Relaxed structures from a DFT study of Cl on N's site in free-standing monolayer ZrNCl (β)

They can include metastable forms and reference structures, such as a clean host or a free molecule. Learned potentials proposed many of the starting structures, and made any amorphous part.

A slab (Cl55N53Zr54, charge +1, net moment 1 μB), relaxed in r2SCAN+rVV10:
162
Lattice="16.2167 9.3627 0 -16.2167 9.3627 0 0 0 22" pbc="T T F"
Cl -9.01 5.214 7.838
Cl -5.372 5.183 7.837
Cl -7.218 8.317 7.838
Cl -3.589 8.304 7.826
Cl 0.013 8.311 7.834
Cl 3.596 8.312 7.837
Cl 7.199 8.305 7.826
Cl 10.827 8.317 7.834
Cl -5.422 11.44 7.824
Cl 9.033 11.44 7.826
Cl -1.791 11.459 7.826
Cl 1.805 11.474 7.839
Cl 5.4 11.46 7.824
Cl -7.233 14.547 7.84
Cl -3.599 14.576 7.837
Cl -3.539 2.068 7.873
Cl 0.02 2.07 7.854
Cl 1.805 5.141 7.898
Cl -1.758 5.152 7.873
Cl 5.368 5.155 7.872
Cl -14.412 8.339 7.857
Cl -10.859 8.351 7.9
Cl -12.626 11.433 7.857
Cl -9.068 11.431 7.877
Cl 0.022 14.619 7.871
Cl 3.585 14.622 7.877
Cl -1.748 17.713 7.897
Zr -14.412 10.401 9.505
Zr -7.187 4.154 9.626
Zr -5.389 7.269 9.626
Zr -1.796 7.291 9.63
Zr 1.804 7.304 9.648
Zr 5.407 7.29 9.631
Zr 9 7.271 9.626
Zr -7.195 10.396 9.633
Zr -3.602 10.402 9.615
Zr 0.005 10.417 9.626
Zr 3.606 10.42 9.626
Zr 7.209 10.403 9.615
Zr 10.807 10.394 9.63
Zr -5.419 13.514 9.626
Zr -1.807 13.519 9.631
Zr 5.418 13.517 9.632
Zr -3.622 16.632 9.648
Zr -3.581 4.148 9.658
Zr 7.189 4.149 9.659
Zr 0.016 4.168 9.704
Zr 3.596 4.171 9.704
Zr -12.594 7.289 9.71
Zr -8.991 7.272 9.653
Zr -10.808 10.383 9.71
Zr 14.417 10.386 9.703
Zr 1.803 13.546 9.659
Zr -0.012 16.647 9.704
N -5.38 3.111 10.094
N -7.188 6.231 10.086
N -3.581 6.225 10.093
N 7.198 6.227 10.094
N 0.005 6.253 10.112
N 3.602 6.261 10.112
N -5.394 9.347 10.076
N -8.988 9.354 10.114
N -1.796 9.375 10.076
N 1.807 9.383 10.086
N 5.404 9.372 10.076
N 9.002 9.353 10.076
N 12.606 9.353 10.112
N -7.228 12.479 10.095
N -3.612 12.482 10.076
N 0.008 12.5 10.094
N 3.598 12.505 10.094
N 7.227 12.482 10.076
N -5.42 15.591 10.086
N -1.819 15.597 10.112
N 5.424 15.591 10.114
N -1.757 3.095 10.164
N 1.81 3.069 10.22
N -16.168 9.382 10.219
N -12.659 9.389 10.222
N -10.853 12.457 10.165
N 1.804 15.654 10.165
N -3.582 4.149 11.826
N -8.964 7.257 11.823
N -5.385 7.279 11.795
N -1.819 7.311 11.801
N 1.81 7.317 11.819
N 5.426 7.319 11.801
N 8.994 7.273 11.795
N -7.172 10.396 11.803
N -3.597 10.4 11.786
N 0.001 10.421 11.795
N 3.605 10.415 11.796
N 7.214 10.4 11.786
N 10.778 10.404 11.801
N -9.009 13.516 11.827
N -5.415 13.517 11.796
N -1.823 13.488 11.802
N 1.809 13.529 11.827
N 5.43 13.497 11.803
N 9.023 13.508 11.795
N -3.629 16.622 11.82
N 3.605 4.246 11.883
N -0.007 4.254 11.88
N -10.73 10.388 11.888
N 14.331 10.362 11.881
N -0.073 16.602 11.883
N 3.658 16.58 11.887
Cl -14.403 10.395 12.082
Zr -1.816 3.13 12.317
Zr 5.433 3.141 12.318
Zr -7.169 6.22 12.257
Zr -3.6 6.245 12.264
Zr 7.207 6.247 12.264
Zr 10.783 6.225 12.258
Zr -0.025 6.339 12.279
Zr 3.637 6.338 12.28
Zr -8.915 9.338 12.278
Zr 12.516 9.337 12.28
Zr -5.377 9.354 12.251
Zr -1.802 9.387 12.25
Zr 1.803 9.396 12.257
Zr 5.414 9.391 12.251
Zr 8.988 9.352 12.251
Zr -7.197 12.476 12.264
Zr -3.624 12.463 12.251
Zr -0.004 12.481 12.264
Zr 3.616 12.479 12.264
Zr 7.23 12.464 12.251
Zr 10.811 12.479 12.264
Zr -1.867 15.528 12.281
Zr 5.475 15.535 12.278
Zr 1.798 15.572 12.318
Zr 1.804 3.445 12.429
Zr -12.304 9.183 12.44
Zr 15.936 9.2 12.43
Cl -0.065 2.121 14.145
Cl -5.393 5.195 14.063
Cl -1.815 5.238 14.085
Cl 5.425 5.242 14.087
Cl 9.008 5.199 14.061
Cl -7.156 8.309 14.069
Cl -3.596 8.331 14.057
Cl 7.208 8.333 14.057
Cl 10.768 8.309 14.073
Cl -0.009 8.367 14.072
Cl 3.619 8.366 14.07
Cl -8.961 11.443 14.087
Cl -5.393 11.434 14.059
Cl -1.809 11.438 14.057
Cl 1.804 11.445 14.061
Cl 5.419 11.437 14.06
Cl 9.006 11.433 14.057
Cl 12.575 11.438 14.085
Cl -12.538 11.483 14.141
Cl -3.634 14.529 14.071
Cl -0.024 14.527 14.088
Cl 3.628 14.522 14.087
Cl 7.245 14.527 14.069
Cl 1.81 17.599 14.142
Cl 1.803 5.344 14.163
Cl -10.674 8.242 14.176
Cl 14.294 8.251 14.165

A slab (Cl55N53Zr54, charge +2), relaxed in HSE06:
162
Lattice="16.2183 9.3637 0 -16.2183 9.3637 0 0 0 22" pbc="T T F"
Cl -3.593 8.306 7.846
Cl 7.197 8.306 7.846
Cl -5.427 11.443 7.846
Cl 9.031 11.444 7.846
Cl -1.793 11.464 7.846
Cl 5.397 11.463 7.846
Cl -3.539 2.072 7.897
Cl 0.02 2.071 7.876
Cl 3.585 2.071 7.877
Cl 1.802 5.137 7.92
Cl 5.367 5.15 7.896
Cl -9.016 5.217 7.857
Cl -5.379 5.186 7.86
Cl -1.762 5.151 7.897
Cl 8.983 5.186 7.86
Cl -14.416 8.347 7.876
Cl -7.224 8.321 7.858
Cl 0.01 8.311 7.857
Cl 3.594 8.311 7.856
Cl 10.828 8.321 7.857
Cl -10.868 8.356 7.92
Cl 14.472 8.355 7.92
Cl -9.075 11.435 7.897
Cl 1.802 11.477 7.859
Cl -3.598 14.581 7.857
Cl 0.024 14.627 7.896
Cl 3.58 14.626 7.896
Zr 1.802 1.042 9.51
Zr -7.193 4.156 9.633
Zr -5.393 7.273 9.633
Zr -1.801 7.292 9.638
Zr 5.405 7.292 9.637
Zr 8.997 7.273 9.633
Zr -7.201 10.398 9.639
Zr -3.604 10.404 9.622
Zr 0.002 10.42 9.633
Zr 3.602 10.42 9.633
Zr 7.208 10.404 9.621
Zr 10.805 10.398 9.638
Zr -5.421 13.519 9.633
Zr -1.811 13.522 9.638
Zr 5.415 13.522 9.638
Zr -3.584 4.15 9.668
Zr 0.013 4.171 9.716
Zr 3.591 4.171 9.714
Zr 7.188 4.15 9.668
Zr -12.6 7.29 9.715
Zr -8.992 7.273 9.657
Zr 1.802 7.304 9.656
Zr 12.596 7.273 9.657
Zr -10.812 10.388 9.715
Zr 14.415 10.389 9.715
Zr 1.802 13.548 9.667
Zr -0.014 16.654 9.715
N -5.384 3.116 10.101
N -10.799 6.237 10.12
N -7.193 6.234 10.093
N -3.589 6.226 10.102
N 7.193 6.226 10.101
N 10.797 6.234 10.092
N 0.002 6.256 10.12
N 3.603 6.256 10.12
N -8.999 9.355 10.121
N -5.399 9.354 10.082
N -1.797 9.375 10.082
N 1.802 9.381 10.092
N 5.401 9.375 10.081
N 9.003 9.353 10.081
N 12.603 9.355 10.12
N -7.23 12.48 10.101
N -3.616 12.484 10.082
N 0.007 12.506 10.101
N 3.597 12.506 10.101
N 7.22 12.484 10.082
N -1.815 15.601 10.12
N 0.046 0.027 10.235
N -1.755 3.094 10.18
N 1.802 3.068 10.235
N 5.359 3.094 10.18
N -12.661 9.39 10.236
N 1.802 15.661 10.179
N -3.59 4.154 11.82
N 7.194 4.154 11.82
N -8.979 7.265 11.814
N -5.392 7.277 11.787
N -1.818 7.315 11.794
N 1.802 7.319 11.813
N 5.423 7.315 11.794
N 8.996 7.277 11.787
N 12.583 7.265 11.813
N -7.173 10.403 11.795
N -3.604 10.404 11.777
N -0.002 10.42 11.787
N 3.606 10.419 11.787
N 7.208 10.404 11.777
N 10.776 10.402 11.794
N -5.419 13.516 11.787
N -1.821 13.495 11.794
N 1.802 13.541 11.819
N 5.425 13.495 11.794
N 9.023 13.516 11.787
N -0.002 4.249 11.881
N 3.606 4.25 11.88
N -10.736 10.362 11.881
N 14.339 10.362 11.88
N -0.074 16.601 11.88
N 3.679 16.6 11.88
Cl 1.802 1.042 12.083
Zr -7.178 6.225 12.248
Zr 10.782 6.225 12.247
Zr -5.38 9.355 12.24
Zr -1.808 9.39 12.24
Zr 1.802 9.399 12.247
Zr 5.412 9.391 12.24
Zr 8.984 9.355 12.24
Zr -3.624 12.467 12.24
Zr 7.229 12.466 12.24
Zr -1.828 3.137 12.316
Zr 5.433 3.137 12.316
Zr -3.604 6.251 12.255
Zr -0.031 6.341 12.273
Zr 3.635 6.342 12.273
Zr 7.209 6.251 12.255
Zr -8.91 9.341 12.274
Zr 12.513 9.341 12.273
Zr -7.201 12.482 12.255
Zr -0.007 12.48 12.254
Zr 3.611 12.48 12.254
Zr 10.805 12.481 12.255
Zr -1.872 15.53 12.273
Zr 5.476 15.53 12.273
Zr 1.802 15.575 12.315
Zr 1.804 3.463 12.435
Zr -12.321 9.192 12.433
Zr 15.923 9.194 12.433
Cl -5.403 5.2 14.038
Cl 9.006 5.2 14.038
Cl -7.162 8.313 14.049
Cl -3.602 8.334 14.034
Cl 7.206 8.334 14.034
Cl 10.766 8.312 14.048
Cl -0.014 8.369 14.048
Cl 3.618 8.369 14.048
Cl -5.398 11.438 14.034
Cl -1.812 11.441 14.034
Cl 1.802 11.449 14.038
Cl 5.416 11.44 14.034
Cl 9.002 11.437 14.034
Cl -3.637 14.531 14.048
Cl 7.24 14.53 14.048
Cl -0.069 2.116 14.122
Cl 3.669 2.122 14.122
Cl -1.823 5.239 14.066
Cl 5.426 5.239 14.065
Cl -8.969 11.444 14.066
Cl 12.571 11.443 14.065
Cl -0.021 14.529 14.065
Cl 3.625 14.529 14.065
Cl 1.804 17.608 14.122
Cl 1.802 5.351 14.154
Cl -10.685 8.248 14.153
Cl 14.288 8.249 14.153

A slab (Cl55N53Zr54, charge +2), relaxed in HSE06:
162
Lattice="16.2183 9.3637 0 -16.2183 9.3637 0 0 0 22" pbc="T T F"
Cl -0.106 2.008 7.647
Cl -12.508 11.371 7.647
Cl 1.802 5.285 7.748
Cl 1.802 17.642 7.683
Cl -3.538 2.089 7.806
Cl -9.002 5.21 7.758
Cl -5.37 5.19 7.771
Cl -1.756 5.165 7.792
Cl 5.36 5.165 7.792
Cl 8.974 5.19 7.771
Cl -10.848 8.337 7.798
Cl -7.23 8.329 7.764
Cl -3.6 8.306 7.759
Cl 0.002 8.309 7.774
Cl 3.602 8.31 7.773
Cl 7.204 8.306 7.759
Cl 10.834 8.328 7.764
Cl -5.444 11.445 7.759
Cl -1.807 11.449 7.751
Cl 1.802 11.45 7.758
Cl 5.411 11.449 7.751
Cl 9.048 11.446 7.759
Cl -9.077 11.453 7.806
Cl -3.612 14.573 7.758
Cl 0.009 14.593 7.77
Cl 3.595 14.593 7.77
Cl -1.766 17.701 7.797
Zr 1.802 1.076 9.213
Zr -7.18 4.158 9.542
Zr -5.399 7.276 9.541
Zr -1.802 7.285 9.548
Zr 5.406 7.285 9.548
Zr 9.003 7.276 9.541
Zr 12.605 7.278 9.55
Zr -7.223 10.404 9.549
Zr -3.617 10.404 9.532
Zr -0.004 10.41 9.538
Zr 3.608 10.41 9.538
Zr 7.221 10.404 9.532
Zr 10.827 10.404 9.549
Zr -5.434 13.522 9.542
Zr -1.818 13.519 9.532
Zr 1.802 13.529 9.542
Zr 5.422 13.519 9.532
Zr -1.771 1.035 9.589
Zr -3.555 4.153 9.579
Zr 0.071 4.152 9.56
Zr 3.533 4.152 9.56
Zr 7.159 4.153 9.58
Zr -12.608 7.283 9.563
Zr -9.001 7.278 9.55
Zr 1.802 7.294 9.564
Zr -10.844 10.398 9.589
Zr -0.006 16.647 9.563
N 1.802 3.044 9.704
N -5.361 3.125 10.013
N -10.805 6.237 10.002
N -7.197 6.238 9.996
N -3.59 6.226 10.01
N 0.006 6.232 10.042
N 3.598 6.232 10.042
N 7.194 6.226 10.01
N 10.801 6.238 9.996
N -9.031 9.367 10.018
N -5.416 9.358 9.993
N -1.807 9.37 9.991
N 1.802 9.367 10.004
N 5.411 9.37 9.991
N 9.02 9.358 9.992
N 12.635 9.367 10.018
N -7.253 12.489 10.013
N -3.627 12.485 9.987
N 0 12.496 9.992
N 3.604 12.496 9.992
N 7.231 12.485 9.987
N -1.809 15.601 10.002
N 1.802 15.635 10.027
N -1.694 3.115 10.083
N 5.298 3.115 10.083
N -16.139 9.386 10.071
N -12.694 9.386 10.072
N -3.544 4.145 11.726
N 7.148 4.145 11.726
N -7.181 4.154 11.693
N -8.991 7.272 11.704
N -5.393 7.277 11.694
N -1.814 7.308 11.7
N 1.802 7.305 11.741
N 5.419 7.308 11.699
N 8.997 7.277 11.694
N 12.595 7.272 11.704
N -7.203 10.402 11.701
N -3.615 10.406 11.686
N -0.004 10.417 11.689
N 3.608 10.417 11.689
N 7.219 10.406 11.686
N 10.807 10.402 11.701
N -5.433 13.517 11.693
N -1.822 13.504 11.688
N 1.802 13.535 11.695
N 5.426 13.504 11.688
N -0.05 16.613 11.728
N 3.654 16.613 11.728
Cl 1.802 1.343 11.824
N -10.797 10.378 11.759
N 14.401 10.377 11.759
N 0.169 4.186 11.853
N 3.435 4.187 11.853
Zr -7.186 6.23 12.147
Zr 10.79 6.23 12.147
Zr -5.4 9.359 12.145
Zr -1.816 9.392 12.143
Zr 5.42 9.392 12.143
Zr 9.004 9.359 12.145
Zr -3.631 12.475 12.141
Zr -0.01 12.484 12.142
Zr 3.614 12.484 12.142
Zr 7.235 12.475 12.14
Zr -5.386 3.118 12.157
Zr -1.762 3.131 12.208
Zr 5.366 3.131 12.208
Zr -3.603 6.247 12.158
Zr 7.207 6.248 12.158
Zr -0.026 6.33 12.159
Zr 3.631 6.33 12.159
Zr -12.428 9.228 12.233
Zr -8.96 9.348 12.165
Zr 12.564 9.348 12.165
Zr 1.802 9.402 12.154
Zr -7.228 12.482 12.157
Zr -1.853 15.551 12.152
Zr 1.802 15.573 12.16
Zr 5.458 15.551 12.152
Zr -0.186 18.592 12.233
Zr 1.802 3.611 12.915
Cl -5.385 5.197 13.938
Cl 8.989 5.197 13.938
Cl -7.19 8.314 13.944
Cl -3.605 8.33 13.937
Cl 7.209 8.33 13.936
Cl 10.794 8.314 13.943
Cl -14.416 8.366 13.909
Cl -0.024 8.374 13.944
Cl 3.628 8.374 13.944
Cl -5.416 11.44 13.935
Cl 9.02 11.44 13.934
Cl -1.813 11.451 13.931
Cl 1.802 11.46 13.932
Cl 5.418 11.451 13.931
Cl -3.627 14.545 13.939
Cl 7.231 14.545 13.939
Cl -0.005 14.559 13.939
Cl 3.609 14.559 13.939
Cl -3.597 2.076 13.954
Cl -1.783 5.229 13.958
Cl 5.387 5.23 13.958
Cl -10.759 8.27 13.992
Cl -9.017 11.44 13.955
Cl -1.855 17.633 13.992
Cl -0.071 2.071 14.142
Cl -12.544 11.435 14.142
Cl 1.801 5.543 14.353

A slab (Cl55N53Zr54, charge +1, net moment 1 μB), relaxed in HSE06:
162
Lattice="16.2183 9.3637 0 -16.2183 9.3637 0 0 0 22" pbc="T T F"
Cl -5.377 5.185 7.849
Cl -3.593 8.305 7.837
Cl 0.009 8.312 7.846
Cl 3.593 8.314 7.848
Cl 7.196 8.308 7.836
Cl 10.827 8.321 7.846
Cl -5.427 11.443 7.835
Cl 9.032 11.444 7.837
Cl -1.794 11.462 7.837
Cl 5.397 11.463 7.835
Cl -3.601 14.58 7.848
Cl -3.539 2.071 7.888
Cl 0.023 2.068 7.877
Cl 3.58 2.067 7.88
Cl 1.802 5.137 7.916
Cl -9.016 5.217 7.851
Cl -1.761 5.15 7.889
Cl 5.365 5.154 7.886
Cl 8.982 5.187 7.851
Cl -7.224 8.32 7.851
Cl -14.417 8.351 7.88
Cl -10.869 8.356 7.92
Cl 14.473 8.356 7.916
Cl -9.076 11.434 7.893
Cl 1.801 11.477 7.851
Cl 0.021 14.625 7.886
Cl 3.58 14.629 7.893
Zr -14.415 10.403 9.532
Zr -7.192 4.157 9.635
Zr -5.393 7.271 9.635
Zr -1.8 7.293 9.639
Zr 5.405 7.292 9.64
Zr 8.997 7.274 9.634
Zr -7.199 10.4 9.643
Zr -3.606 10.404 9.623
Zr 0.001 10.42 9.634
Zr 3.603 10.422 9.634
Zr 7.207 10.406 9.622
Zr 10.805 10.397 9.639
Zr -5.422 13.517 9.634
Zr -1.811 13.522 9.64
Zr 5.415 13.52 9.642
Zr -3.585 4.15 9.669
Zr 0.014 4.17 9.72
Zr 3.594 4.173 9.72
Zr 7.186 4.152 9.67
Zr -12.598 7.292 9.728
Zr -8.996 7.275 9.665
Zr 1.801 7.306 9.659
Zr 12.594 7.272 9.658
Zr -10.812 10.385 9.728
Zr 14.416 10.389 9.719
Zr 1.8 13.549 9.67
Zr -0.015 16.649 9.72
N -5.383 3.113 10.095
N -7.192 6.233 10.087
N -3.585 6.226 10.096
N 7.195 6.23 10.095
N 10.794 6.231 10.086
N 0.001 6.256 10.115
N 3.599 6.265 10.115
N -5.397 9.349 10.077
N -8.99 9.357 10.118
N -1.8 9.377 10.076
N 1.803 9.385 10.086
N 5.401 9.375 10.076
N 9 9.356 10.076
N 12.603 9.356 10.115
N -7.232 12.483 10.096
N -3.616 12.484 10.076
N 0.004 12.503 10.095
N 3.595 12.507 10.096
N 7.225 12.484 10.077
N -1.824 15.599 10.114
N 5.421 15.592 10.117
N -1.758 3.096 10.172
N 1.808 3.07 10.235
N 5.359 3.097 10.172
N -16.172 9.385 10.235
N -12.666 9.395 10.236
N 1.799 15.659 10.172
N -3.586 4.152 11.82
N -8.964 7.257 11.817
N -5.389 7.281 11.787
N -1.822 7.314 11.794
N 1.806 7.321 11.813
N 5.423 7.322 11.794
N 8.993 7.276 11.786
N -7.174 10.399 11.795
N -3.601 10.402 11.777
N -0.003 10.423 11.786
N 3.602 10.417 11.787
N 7.212 10.402 11.777
N 10.774 10.406 11.794
N -9.011 13.521 11.82
N -5.418 13.521 11.787
N -1.827 13.49 11.794
N 1.806 13.53 11.82
N 5.427 13.499 11.795
N 9.021 13.51 11.787
N -3.634 16.625 11.813
N -0.009 4.259 11.879
N 3.601 4.253 11.882
N -10.731 10.393 11.888
N 14.328 10.361 11.879
N -0.083 16.604 11.882
N 3.655 16.579 11.888
Cl -14.405 10.397 12.113
Zr -7.173 6.222 12.242
Zr -3.604 6.249 12.249
Zr 10.781 6.227 12.242
Zr 7.206 6.251 12.248
Zr -5.381 9.356 12.235
Zr -1.807 9.389 12.234
Zr 1.8 9.399 12.242
Zr 5.412 9.394 12.234
Zr 8.985 9.355 12.234
Zr -7.2 12.479 12.249
Zr -3.627 12.465 12.234
Zr -0.008 12.483 12.248
Zr 3.613 12.481 12.249
Zr 7.227 12.467 12.235
Zr 10.807 12.482 12.249
Zr -1.823 3.132 12.309
Zr 5.433 3.145 12.31
Zr -0.029 6.342 12.267
Zr 3.635 6.342 12.267
Zr -8.919 9.339 12.265
Zr 12.513 9.339 12.267
Zr -1.873 15.53 12.267
Zr 5.473 15.539 12.265
Zr 1.795 15.572 12.309
Zr 1.801 3.453 12.42
Zr -12.299 9.182 12.43
Zr 15.932 9.199 12.419
Cl -5.399 5.198 14.045
Cl 9.009 5.203 14.042
Cl -3.602 8.334 14.038
Cl 7.207 8.336 14.038
Cl -5.395 11.438 14.04
Cl -1.813 11.439 14.038
Cl 1.8 11.446 14.042
Cl 5.417 11.439 14.04
Cl 9.002 11.437 14.037
Cl -0.077 2.128 14.136
Cl -1.824 5.243 14.069
Cl 5.428 5.247 14.072
Cl -7.16 8.314 14.051
Cl 10.765 8.312 14.054
Cl -0.014 8.37 14.054
Cl 3.617 8.37 14.052
Cl -8.96 11.449 14.071
Cl 12.569 11.443 14.069
Cl -12.531 11.49 14.133
Cl -3.637 14.531 14.052
Cl -0.029 14.525 14.072
Cl 3.626 14.519 14.071
Cl 7.241 14.529 14.051
Cl 1.806 17.592 14.133
Cl 1.8 5.348 14.152
Cl -10.676 8.245 14.165
Cl 14.289 8.253 14.151

A slab (Cl55N53Zr54, net moment 2 μB), relaxed in HSE06:
162
Lattice="16.2183 9.3637 0 -16.2183 9.3637 0 0 0 22" pbc="T T F"
Cl -9.014 5.216 7.846
Cl -5.378 5.186 7.849
Cl 8.982 5.186 7.849
Cl -7.222 8.32 7.847
Cl -3.593 8.307 7.834
Cl 0.01 8.313 7.846
Cl 3.594 8.313 7.846
Cl 7.197 8.307 7.834
Cl 10.826 8.32 7.846
Cl -5.426 11.443 7.834
Cl 9.03 11.443 7.834
Cl -1.794 11.462 7.834
Cl 1.802 11.477 7.848
Cl 5.398 11.463 7.834
Cl -3.6 14.58 7.846
Cl -3.542 2.069 7.888
Cl 0.026 2.066 7.883
Cl 3.578 2.065 7.883
Cl 1.802 5.138 7.919
Cl -1.761 5.153 7.888
Cl 5.365 5.154 7.888
Cl -14.416 8.353 7.883
Cl -10.868 8.355 7.919
Cl 14.471 8.355 7.919
Cl -9.073 11.433 7.888
Cl 0.022 14.626 7.888
Cl 3.582 14.626 7.888
Zr 1.802 1.04 9.552
Zr -7.192 4.155 9.644
Zr -5.393 7.272 9.644
Zr 8.997 7.272 9.644
Zr -3.604 10.404 9.633
Zr 0.002 10.421 9.644
Zr 3.602 10.421 9.644
Zr 7.208 10.404 9.632
Zr -5.422 13.519 9.644
Zr -3.584 4.15 9.68
Zr 7.187 4.15 9.68
Zr 0.012 4.173 9.735
Zr 3.592 4.173 9.735
Zr -12.598 7.288 9.734
Zr -8.993 7.273 9.672
Zr -1.802 7.293 9.651
Zr 1.802 7.303 9.672
Zr 5.406 7.293 9.651
Zr 12.597 7.273 9.671
Zr -10.809 10.387 9.734
Zr -7.199 10.398 9.651
Zr 10.803 10.398 9.651
Zr 14.412 10.388 9.734
Zr -1.811 13.521 9.651
Zr 1.802 13.549 9.68
Zr 5.415 13.521 9.651
Zr -0.016 16.651 9.734
N -5.386 3.116 10.098
N -10.793 6.23 10.118
N -7.189 6.231 10.09
N -3.59 6.227 10.098
N 7.194 6.227 10.098
N 10.794 6.232 10.09
N -0.001 6.266 10.118
N 3.605 6.266 10.118
N -8.99 9.353 10.119
N -5.396 9.353 10.08
N -1.797 9.378 10.079
N 1.802 9.386 10.089
N 5.402 9.378 10.079
N 9 9.353 10.079
N 12.594 9.353 10.118
N -7.228 12.48 10.098
N -3.618 12.482 10.079
N 0.006 12.505 10.098
N 3.598 12.505 10.098
N 7.223 12.482 10.079
N -1.821 15.594 10.118
N 0.046 0.026 10.238
N -1.759 3.096 10.172
N 1.802 3.069 10.239
N 5.363 3.096 10.172
N -12.66 9.39 10.239
N 1.802 15.656 10.172
N -3.601 4.16 11.828
N 7.205 4.159 11.828
N -8.971 7.26 11.824
N -5.391 7.278 11.796
N -1.82 7.319 11.803
N 1.802 7.329 11.824
N 5.424 7.319 11.803
N 8.995 7.278 11.796
N 12.575 7.26 11.823
N -7.169 10.401 11.803
N -3.604 10.404 11.786
N -0.003 10.42 11.796
N 3.607 10.42 11.796
N 7.208 10.404 11.786
N 10.773 10.401 11.803
N -5.418 13.515 11.796
N -1.824 13.493 11.803
N 1.802 13.53 11.828
N 5.429 13.492 11.803
N 9.022 13.515 11.796
N -0.021 4.251 11.892
N 3.625 4.251 11.892
N -10.725 10.376 11.892
N 14.329 10.376 11.892
N -0.067 16.586 11.892
N 3.672 16.585 11.892
Cl 1.802 1.041 12.138
Zr -7.175 6.224 12.245
Zr 10.78 6.224 12.245
Zr -5.38 9.355 12.238
Zr -1.807 9.391 12.237
Zr 1.802 9.402 12.244
Zr 5.411 9.391 12.237
Zr 8.984 9.355 12.237
Zr -3.625 12.467 12.237
Zr 7.229 12.467 12.237
Zr -1.829 3.136 12.31
Zr 5.433 3.136 12.31
Zr -3.602 6.25 12.251
Zr -0.028 6.337 12.267
Zr 3.632 6.338 12.267
Zr 7.206 6.25 12.251
Zr -8.914 9.34 12.267
Zr 12.518 9.34 12.267
Zr -7.202 12.48 12.251
Zr -0.008 12.483 12.251
Zr 3.612 12.483 12.251
Zr 10.807 12.48 12.251
Zr -1.871 15.535 12.267
Zr 5.475 15.534 12.267
Zr 1.802 15.576 12.31
Zr 1.802 3.464 12.419
Zr -12.319 9.193 12.419
Zr 15.923 9.193 12.418
Cl -5.405 5.201 14.057
Cl -1.83 5.247 14.084
Cl 5.433 5.248 14.084
Cl 9.009 5.201 14.057
Cl -7.161 8.313 14.066
Cl -3.604 8.336 14.052
Cl 7.208 8.336 14.052
Cl 10.765 8.313 14.065
Cl -0.015 8.37 14.065
Cl 3.619 8.37 14.065
Cl -8.958 11.445 14.085
Cl -5.395 11.438 14.053
Cl -1.814 11.439 14.052
Cl 1.802 11.447 14.057
Cl 5.418 11.439 14.052
Cl 9 11.438 14.052
Cl 12.562 11.445 14.084
Cl -3.636 14.53 14.065
Cl -0.026 14.52 14.084
Cl 3.63 14.519 14.084
Cl 7.241 14.53 14.065
Cl -0.088 2.133 14.152
Cl 3.693 2.132 14.153
Cl 1.802 5.35 14.166
Cl -10.684 8.25 14.166
Cl 14.288 8.249 14.165
Cl 1.803 17.585 14.153
